Relaxed structures: Ti10CuSb5

One point defect at a time was put into Ti10CuSb5: Ti vacancy (6-fold site); H interstitial; O interstitial. The perfect cell has 32 atoms. Its lattice was held, and the atoms relaxed.

Ti10CuSb5 (C2), relaxed in r2SCAN:
{"group": "C2", "cell": {"a": 11.699, "b": 10.473, "c": 5.214, "beta": 116.46}, "sites": [["Cu", "2a", 0, 0, 0], ["Sb", "2b", 0, 0, 0.5], ["Sb", "4c", 0.1635, 0.6635, 0.4136], ["Sb", "4c", 0.1635, 0.3365, 0.9136], ["Ti", "2a", 0, 0.5001, 0], ["Ti", "2b", 0, 0.4999, 0.5], ["Ti", "4c", 0.0759, 0.7787, 0.8333], ["Ti", "4c", 0.0759, 0.2213, 0.3186], ["Ti", "4c", 0.2213, 0.0759, 0.9786], ["Ti", "4c", 0.2213, 0.9241, 0.464]]}

Ti10CuSb5 (C2), relaxed in PBEsol:
{"group": "C2", "cell": {"a": 11.605, "b": 10.404, "c": 5.143, "beta": 116.3}, "sites": [["Cu", "2a", 0, 0, 0], ["Sb", "2b", 0, 0, 0.5], ["Sb", "4c", 0.164, 0.336, 0.9141], ["Sb", "4c", 0.164, 0.664, 0.4141], ["Ti", "2a", 0, 0.5001, 0], ["Ti", "2b", 0, 0.5, 0.5], ["Ti", "4c", 0.0755, 0.7789, 0.8323], ["Ti", "4c", 0.0755, 0.221, 0.3188], ["Ti", "4c", 0.221, 0.0755, 0.9777], ["Ti", "4c", 0.2211, 0.9245, 0.4643]]}

Ti10CuSb5 (C2), relaxed in r2SCAN+D3(BJ)-ATM:
{"group": "C2", "cell": {"a": 11.65, "b": 10.433, "c": 5.184, "beta": 116.42}, "sites": [["Cu", "2a", 0, 0, 0], ["Sb", "2b", 0, 0, 0.5], ["Sb", "4c", 0.1637, 0.3363, 0.9138], ["Sb", "4c", 0.1637, 0.6637, 0.4138], ["Ti", "2a", 0, 0.5001, 0], ["Ti", "2b", 0, 0.4999, 0.5], ["Ti", "4c", 0.0759, 0.7786, 0.833], ["Ti", "4c", 0.0759, 0.2213, 0.3189], ["Ti", "4c", 0.2214, 0.0759, 0.9784], ["Ti", "4c", 0.2214, 0.9242, 0.4644]]}

A neutral Ti vacancy (6-fold site) in Ti10CuSb5 (C2), 32-atom cell, relaxed in r2SCAN:
{"group": "C2", "cell": {"a": 11.699, "b": 10.473, "c": 10.427, "beta": 116.46}, "sites": [["Cu", "4c", 0.0025, 0, 0.7516], ["Sb", "2a", 0, 0.9975, 0], ["Sb", "2b", 0, 0.0018, 0.5], ["Sb", "4c", 0.1555, 0.655, 0.4656], ["Sb", "4c", 0.1562, 0.3411, 0.6901], ["Sb", "4c", 0.1617, 0.3388, 0.2075], ["Sb", "4c", 0.1625, 0.6651, 0.9552], ["Ti", "2a", 0, 0.5022, 0], ["Ti", "4c", 0.0021, 0.5003, 0.7475], ["Ti", "4c", 0.0763, 0.2202, 0.909], ["Ti", "4c", 0.0776, 0.7835, 0.6684], ["Ti", "4c", 0.0798, 0.7789, 0.1708], ["Ti", "4c", 0.0811, 0.2165, 0.4097], ["Ti", "4c", 0.2165, 0.9193, 0.4821], ["Ti", "4c", 0.2173, 0.0772, 0.2344], ["Ti", "4c", 0.2226, 0.0792, 0.7387], ["Ti", "4c", 0.2241, 0.9243, 0.9851]]}

A neutral Ti vacancy (6-fold site) in Ti10CuSb5 (C2), 32-atom cell, relaxed in PBEsol:
{"group": "C2", "cell": {"a": 11.605, "b": 10.404, "c": 10.285, "beta": 116.3}, "sites": [["Cu", "4c", 0.0027, 0, 0.7518], ["Sb", "2a", 0, 0.9974, 0], ["Sb", "2b", 0, 0.0018, 0.5], ["Sb", "4c", 0.1547, 0.6537, 0.466], ["Sb", "4c", 0.155, 0.3413, 0.6885], ["Sb", "4c", 0.1626, 0.3383, 0.2076], ["Sb", "4c", 0.1629, 0.6667, 0.9561], ["Ti", "2a", 0, 0.5025, 0], ["Ti", "4c", 0.0026, 0.5003, 0.7502], ["Ti", "4c", 0.0758, 0.2204, 0.9083], ["Ti", "4c", 0.0771, 0.7839, 0.6685], ["Ti", "4c", 0.0803, 0.7793, 0.1717], ["Ti", "4c", 0.0817, 0.2153, 0.4092], ["Ti", "4c", 0.2157, 0.9185, 0.4819], ["Ti", "4c", 0.2172, 0.0767, 0.2337], ["Ti", "4c", 0.2227, 0.0793, 0.7376], ["Ti", "4c", 0.2247, 0.9255, 0.9865]]}

A neutral Ti vacancy (6-fold site) in Ti10CuSb5 (C2), 32-atom cell, relaxed in r2SCAN+D3(BJ)-ATM:
{"group": "C2", "cell": {"a": 11.65, "b": 10.433, "c": 10.368, "beta": 116.42}, "sites": [["Cu", "4c", 0.0026, 0, 0.2516], ["Sb", "2a", 0, 0.0018, 0], ["Sb", "2b", 0, 0.9975, 0.5], ["Sb", "4c", 0.1555, 0.6549, 0.9658], ["Sb", "4c", 0.1561, 0.3411, 0.1898], ["Sb", "4c", 0.1618, 0.3387, 0.7074], ["Sb", "4c", 0.1625, 0.6653, 0.4553], ["Ti", "2b", 0, 0.5022, 0.5], ["Ti", "4c", 0.0021, 0.5002, 0.2473], ["Ti", "4c", 0.0764, 0.2204, 0.409], ["Ti", "4c", 0.0776, 0.7834, 0.1684], ["Ti", "4c", 0.0799, 0.7789, 0.6708], ["Ti", "4c", 0.0812, 0.2165, 0.9098], ["Ti", "4c", 0.2166, 0.9192, 0.9821], ["Ti", "4c", 0.2174, 0.0771, 0.7344], ["Ti", "4c", 0.2227, 0.0793, 0.2385], ["Ti", "4c", 0.2243, 0.9243, 0.4855]]}

A neutral H interstitial in Ti10CuSb5 (C2), 32-atom cell, relaxed in r2SCAN:
33
Lattice="5.2366 -5.2366 2.6068 5.2366 5.2366 -2.6068 0 0 10.427" pbc="T T T"
Ti 4.459 2.89 -1.344
Sb 6.977 -1.698 1.282
Ti 2.363 -0.786 1.267
Ti 8.148 0.826 1.273
Sb 3.547 1.726 1.299
Ti 6.059 2.927 1.329
Cu 5.315 -5.113 2.596
Sb 0.01 -0.007 2.578
Ti 5.261 0.007 2.586
Ti 6.054 -2.907 3.862
Sb 3.548 -1.7 3.891
Ti 8.175 -0.781 3.939
Ti 2.32 0.788 3.906
Sb 6.963 1.714 3.898
Ti 4.459 2.935 3.881
Cu 0.015 0.002 5.188
Ti 5.27 -0.006 5.197
Ti 2.321 -0.819 6.449
Sb 3.502 1.66 6.45
Ti 4.463 -2.924 6.528
Sb 6.968 -1.711 6.504
Ti 8.168 0.796 6.462
Ti 6.01 2.929 6.532
H 4.621 3.856 7.5
Ti 5.244 0.006 7.8
Ti 6.041 -2.888 9.053
Sb 3.523 -1.708 9.1
Ti 8.21 -0.804 9.143
Ti 2.356 0.811 9.135
Sb 6.983 1.709 9.099
Sb 5.27 -5.199 10.384
Ti 5.247 0.005 10.404
Ti 4.469 -2.892 11.743

A neutral H interstitial in Ti10CuSb5 (C2), 32-atom cell, relaxed in PBEsol:
33
Lattice="5.2018 -5.2018 2.5713 5.2018 5.2018 -2.5713 0 0 10.2853" pbc="T T T"
Ti 4.431 2.875 -1.316
Sb 6.935 -1.692 1.264
Ti 2.343 -0.777 1.253
Ti 8.099 0.814 1.254
Sb 3.519 1.718 1.282
Ti 6.016 2.91 1.308
Sb 0.01 -0.005 2.544
Cu 5.281 -5.081 2.56
Ti 5.226 0.006 2.552
Ti 6.011 -2.888 3.813
Sb 3.52 -1.694 3.839
Sb 6.924 1.707 3.844
Ti 4.436 2.919 3.829
Ti 8.124 -0.774 3.882
Ti 2.302 0.78 3.852
Cu 0.015 0.002 5.118
Ti 5.233 -0.003 5.128
Ti 4.438 -2.905 6.438
Sb 6.929 -1.705 6.415
Ti 2.304 -0.807 6.365
Ti 8.118 0.788 6.376
Sb 3.475 1.658 6.368
Ti 5.971 2.91 6.438
H 4.578 3.822 7.384
Ti 5.212 0.004 7.694
Ti 5.997 -2.874 8.934
Sb 3.496 -1.701 8.977
Ti 8.152 -0.794 9.014
Ti 2.34 0.803 9.007
Sb 6.94 1.703 8.975
Sb 5.234 -5.166 10.247
Ti 5.213 0.006 10.262
Ti 4.441 -2.874 11.58

A neutral H interstitial in Ti10CuSb5 (C2), 32-atom cell, relaxed in r2SCAN+D3(BJ)-ATM:
33
Lattice="5.2165 -5.2165 2.5921 5.2165 5.2165 -2.5921 0 0 10.3684" pbc="T T T"
Ti 4.442 2.878 -1.333
Sb 6.952 -1.693 1.275
Ti 2.353 -0.783 1.261
Ti 8.117 0.822 1.266
Sb 3.532 1.72 1.292
Ti 6.035 2.915 1.32
Cu 5.294 -5.094 2.581
Sb 0.01 -0.006 2.564
Ti 5.241 0.007 2.572
Ti 6.031 -2.894 3.842
Sb 3.533 -1.695 3.869
Ti 8.143 -0.778 3.915
Ti 2.312 0.785 3.883
Sb 6.938 1.709 3.876
Ti 4.443 2.923 3.86
Cu 0.015 0.002 5.158
Ti 5.249 -0.006 5.168
Ti 2.313 -0.815 6.414
Ti 8.137 0.793 6.427
Sb 3.487 1.656 6.415
Ti 4.447 -2.912 6.491
Sb 6.943 -1.706 6.468
Ti 5.988 2.918 6.494
H 4.599 3.84 7.456
Ti 5.225 0.006 7.756
Ti 6.018 -2.876 9.004
Sb 3.509 -1.703 9.049
Sb 6.957 1.704 9.048
Ti 8.176 -0.8 9.089
Ti 2.348 0.807 9.082
Sb 5.25 -5.179 10.326
Ti 5.227 0.006 10.345
Ti 4.452 -2.88 11.675

A neutral O interstitial in Ti10CuSb5 (C2), 32-atom cell, relaxed in r2SCAN:
33
Lattice="5.2366 -5.2366 2.6068 5.2366 5.2366 -2.6068 0 0 10.427" pbc="T T T"
Ti 4.458 3.027 -1.274
Ti 5.278 0.047 0.041
Sb 3.527 1.794 1.127
Ti 2.322 -0.711 1.34
Ti 8.156 0.824 1.299
Sb 6.94 -1.645 1.381
Ti 6.024 2.979 1.399
Ti 5.202 0.101 2.649
Cu 5.239 -5.163 2.661
Ti 4.501 3.05 3.886
Ti 6.063 -2.849 3.951
Sb 3.532 -1.741 3.969
Ti 8.178 -0.744 4.015
Ti 2.264 0.819 4.042
O 4.145 1.172 3.969
Sb 7.054 1.778 3.961
Sb 5.233 -5.157 5.266
Ti 5.21 0.105 5.292
Ti 2.332 -0.711 6.533
Ti 4.478 -2.829 6.62
Sb 6.974 -1.638 6.555
Ti 8.15 0.881 6.553
Ti 6.024 2.995 6.59
Sb 3.506 1.798 6.803
Cu 5.242 -5.164 7.877
Ti 5.27 0.044 7.874
Ti 6.032 -2.849 9.127
Sb 3.525 -1.636 9.183
Ti 8.149 -0.725 9.203
Ti 2.286 0.851 9.211
Sb 6.953 1.792 9.169
Sb 5.233 -5.153 10.486
Ti 4.449 -2.846 11.814

A neutral O interstitial in Ti10CuSb5 (C2), 32-atom cell, relaxed in PBEsol:
33
Lattice="5.2018 -5.2018 2.5713 5.2018 5.2018 -2.5713 0 0 10.2853" pbc="T T T"
Ti 4.436 3.013 -1.259
Ti 5.239 0.049 0.038
Sb 3.503 1.787 1.12
Ti 2.302 -0.701 1.323
Ti 8.099 0.819 1.285
Sb 6.904 -1.643 1.351
Ti 5.984 2.966 1.371
Cu 5.204 -5.123 2.626
Ti 5.178 0.089 2.606
Ti 4.465 3.028 3.844
Ti 6.022 -2.83 3.899
Sb 3.506 -1.728 3.917
O 4.125 1.154 3.913
Sb 7.004 1.772 3.906
Ti 8.12 -0.736 3.957
Ti 2.25 0.817 3.978
Sb 5.193 -5.12 5.195
Ti 5.186 0.097 5.226
Ti 4.449 -2.811 6.529
Sb 6.93 -1.632 6.475
Ti 2.312 -0.705 6.452
Ti 8.098 0.869 6.466
Ti 5.979 2.978 6.502
Sb 3.479 1.788 6.7
Cu 5.205 -5.13 7.769
Ti 5.229 0.048 7.772
Ti 5.988 -2.831 9.009
Sb 6.913 1.786 9.046
Sb 3.495 -1.633 9.059
Ti 8.1 -0.716 9.075
Ti 2.268 0.839 9.086
Sb 5.198 -5.117 10.343
Ti 4.423 -2.827 11.651

A neutral O interstitial in Ti10CuSb5 (C2), 32-atom cell, relaxed in r2SCAN+D3(BJ)-ATM:
33
Lattice="5.2165 -5.2165 2.5921 5.2165 5.2165 -2.5921 0 0 10.3684" pbc="T T T"
Ti 4.442 3.015 -1.267
Ti 5.257 0.047 0.041
Sb 3.513 1.788 1.126
Ti 2.313 -0.708 1.334
Ti 8.122 0.822 1.293
Sb 6.917 -1.642 1.37
Ti 6.001 2.969 1.388
Cu 5.219 -5.142 2.646
Ti 5.187 0.095 2.632
Ti 6.04 -2.837 3.93
Sb 3.517 -1.734 3.947
O 4.13 1.165 3.947
Sb 7.027 1.773 3.938
Ti 4.483 3.041 3.867
Ti 8.144 -0.741 3.991
Ti 2.253 0.817 4.017
Sb 5.21 -5.137 5.236
Ti 5.196 0.1 5.263
Sb 6.949 -1.634 6.521
Ti 2.322 -0.708 6.498
Ti 8.117 0.876 6.517
Ti 4.461 -2.816 6.582
Ti 6.001 2.984 6.551
Sb 3.493 1.792 6.759
Cu 5.221 -5.143 7.832
Ti 5.248 0.045 7.83
Ti 6.01 -2.837 9.077
Sb 3.51 -1.632 9.132
Ti 8.118 -0.722 9.149
Sb 6.928 1.787 9.118
Ti 2.278 0.847 9.159
Sb 5.213 -5.131 10.428
Ti 4.432 -2.833 11.747
